Relaxed surfaces of CaTa2O4 (Pmm2)

Miller indices refer to the conventional cell with roughly a = 2.9 Å, b = 6.0 Å, c = 5.0 Å. A slab's termination, or an adsorbate's site, needn't be the most stable one. Unless it was free, the lattice is the bulk crystal's, which may come from another functional.

A (010) slab (6 Ca, 24 O and 12 Ta atoms), relaxed in r2SCAN:
42
Lattice="5.8034 0 0 2.7569 5.1067 0 0 0 32.6365" pbc="T T F"
Ca 5.668 3.381 7.774
O 7.132 4.255 9.131
O 2.871 1.713 9.204
O 5.749 1.716 9.157
O 4.241 4.244 9.157
Ta -0.001 0 10.429
Ta 2.917 0.027 10.44
Ta 1.41 2.554 10.44
Ta 4.268 2.546 10.486
O 7.132 4.255 11.719
O 2.837 1.692 11.752
O 5.784 1.711 11.784
O 4.253 4.277 11.784
Ca 1.419 0.847 13.384
Ca 5.738 3.423 13.371
O 2.854 1.703 15.029
O 5.783 1.722 14.989
O 4.263 4.271 14.989
O 7.138 4.259 15.029
Ta 0.002 0.001 16.32
Ta 2.933 0.019 16.318
Ta 1.41 2.572 16.318
Ta 4.282 2.555 16.316
O 2.858 1.705 17.607
O 5.786 1.717 17.647
O 4.26 4.276 17.647
O 7.134 4.256 17.608
Ca 1.458 0.87 19.265
Ca 5.699 3.4 19.253
O 2.852 1.701 20.918
O 5.776 1.724 20.852
O 7.117 4.246 20.885
O 4.261 4.264 20.852
Ta 2.933 0.001 22.196
Ta 1.394 2.58 22.196
Ta 4.279 2.553 22.207
Ta 8.548 5.099 22.151
O 7.151 4.266 23.432
O 2.852 1.701 23.505
O 5.765 1.69 23.479
O 4.226 4.27 23.479
Ca 1.388 0.828 24.862

A (010) slab (3 Ca, 12 O and 6 Ta atoms), relaxed in r2SCAN with the first 10 atoms held:
21
Lattice="2.9732 0 0 0 4.9839 0 0 0 31.0322" pbc="T T F"
Ca 0 1.667 11.778
O 1.487 0.856 13.382
O 0 3.317 13.422
Ta 1.487 2.52 14.714
Ta 0 4.977 14.714
O 1.487 0.856 16.046
O 0 3.317 16.006
Ca 0 1.667 17.65
O 1.487 0.856 19.254
O 0 3.317 19.294
O 1.487 0.798 7.707
O 0 3.297 7.677
Ta 1.487 2.495 8.819
Ta 0 4.957 8.866
O 0 3.278 10.134
O 1.487 0.846 10.198
Ta 1.487 2.519 20.585
Ta 0 4.979 20.583
O 1.487 0.854 21.92
O 0 3.321 21.884
Ca 0 1.73 23.498
